Relaxed crystal structures

Sr2PtTe (Fm-3m), relaxed in r2SCAN:
{"group": "Fm-3m", "cell": {"a": 7.741}, "sites": [["Sr", "8c", 0.25, 0.25, 0.25], ["Pt", "4a", 0, 0, 0], ["Te", "4b", 0.5, 0.5, 0.5]]}

Sr2AuSb (Fm-3m), relaxed in r2SCANh:
{"group": "Fm-3m", "cell": {"a": 7.888}, "sites": [["Sr", "8c", 0.25, 0.25, 0.25], ["Au", "4a", 0, 0, 0], ["Sb", "4b", 0.5, 0.5, 0.5]]}
